Relaxed surfaces of HgIn2Te4 (I-42m)

Miller indices refer to the conventional cell with roughly a = 6.3 Å, c = 12.8 Å. A slab's termination, or an adsorbate's site, needn't be the most stable one. Unless it was free, the lattice is the bulk crystal's, which may come from another functional.

A (001) slab (4 Hg, 8 In and 16 Te atoms), relaxed in r2SCAN+rVV10:
28
Lattice="6.2164 0 0 0 12.4329 0 0 0 27.0022" pbc="T T F"
Hg 0 0 8.477
Te 4.537 4.532 8.524
Te 1.679 7.901 8.524
Te 1.893 1.884 8.641
Te 4.323 10.549 8.641
In 3.108 6.216 10.215
In 6.16 3.278 10.339
In 0.057 9.155 10.339
In 3.108 0 10.441
Te 4.895 1.4 12.075
Te 1.404 4.897 12.077
Te 4.813 7.536 12.077
Te 1.321 11.033 12.075
Hg 3.108 3.143 13.501
Hg 3.108 9.29 13.501
Te 1.321 1.4 14.927
Te 4.813 4.897 14.925
Te 1.404 7.536 14.925
Te 4.895 11.033 14.927
In 3.108 0 16.561
In 0.057 3.278 16.663
In 6.16 9.155 16.663
In 3.108 6.216 16.787
Te 4.323 1.884 18.362
Te 1.893 10.549 18.362
Hg 0 0 18.525
Te 1.679 4.532 18.478
Te 4.537 7.901 18.478

A (001) slab (2 Hg, 4 In and 8 Te atoms), relaxed in r2SCAN+rVV10 with the first 7 atoms held:
14
Lattice="6.2164 0 0 0 6.2164 0 0 0 25.5706" pbc="T T F"
In 3.108 0 10.336
In 0 3.108 10.336
Te 1.371 1.371 12.07
Te 4.845 4.845 12.07
Hg 3.108 3.108 13.501
Te 4.845 1.371 14.933
Te 1.371 4.845 14.933
Hg 0 0 8.359
Te 4.25 1.966 8.545
Te 1.966 4.25 8.545
In 3.108 0 16.734
In 0 3.108 16.734
Te 1.621 1.621 18.413
Te 4.596 4.596 18.413

A (103) slab (4 Hg, 8 In and 16 Te atoms), relaxed in r2SCAN+rVV10:
28
Lattice="6.2164 0 0 -3.1082 11.2708 0 0 0 27.4793" pbc="T T F"
Te 4.574 4.596 7.082
Te -1.513 9.183 7.53
In 3.502 6.86 8.138
Te 1.713 2.19 8.683
Hg -2.8 11.028 9.037
In -0.041 4.305 9.304
Te 1.293 6.775 9.831
Te 1.261 10.614 10.712
In 3.091 1.833 11.103
Te 4.828 3.919 11.777
Hg 3.004 6.096 12.003
Te -1.478 8.375 12.168
In 3.022 10.474 12.921
Te 1.312 1.621 13.289
Te 1.312 5.491 14.19
In -0.086 7.91 14.558
Te 1.63 10.008 15.312
Hg 3.004 1.017 15.476
Te 4.828 3.193 15.702
In 3.091 5.28 16.377
Te -1.848 7.77 16.767
Te 1.293 0.338 17.648
In -0.041 2.808 18.175
Hg 0.308 7.355 18.442
Te 1.713 4.923 18.796
In 3.502 0.252 19.341
Te 1.596 9.201 19.95
Te 4.574 2.517 20.398

A (105) slab (5 Hg, 10 In and 20 Te atoms), relaxed in r2SCAN+rVV10 with the first 14 atoms held:
35
Lattice="6.2164 0 0 -3.1082 16.7812 0 0 0 26.7948" pbc="T T F"
Te 4.845 3.118 11.554
In 3.108 15.097 11.638
Te 1.371 9.955 11.861
Hg 3.108 5.267 12.225
Te 1.371 0.579 12.589
In 0 12.218 12.811
Te -1.371 7.416 12.895
Te 1.737 14.142 13.9
In 3.108 9.34 13.984
Te 1.371 4.198 14.206
Hg 0 16.291 14.57
Te -1.737 11.603 14.934
Te 4.845 1.659 15.24
In 0 6.461 15.156
Te 4.545 4.732 7.187
Te 1.929 2.34 8.098
Te -1.461 9.236 8.337
Hg 0.007 0.559 8.624
In 3.531 6.856 8.599
In 0.022 4.181 9.323
Te 1.243 15.63 9.472
Te 1.35 6.479 10.247
Hg 3.468 10.66 10.242
In 3.089 1.242 10.508
Te -1.378 13.17 10.496
Te 1.787 8.376 16.235
In 3.172 3.648 16.423
Hg 0.47 10.828 16.478
Te -1.756 15.242 16.506
Te 4.612 5.843 17.275
In 0.112 0.858 17.576
In 0.489 14.874 18.127
Te 1.722 12.47 18.199
Te 1.618 2.907 18.544
Te 1.639 16.755 19.668
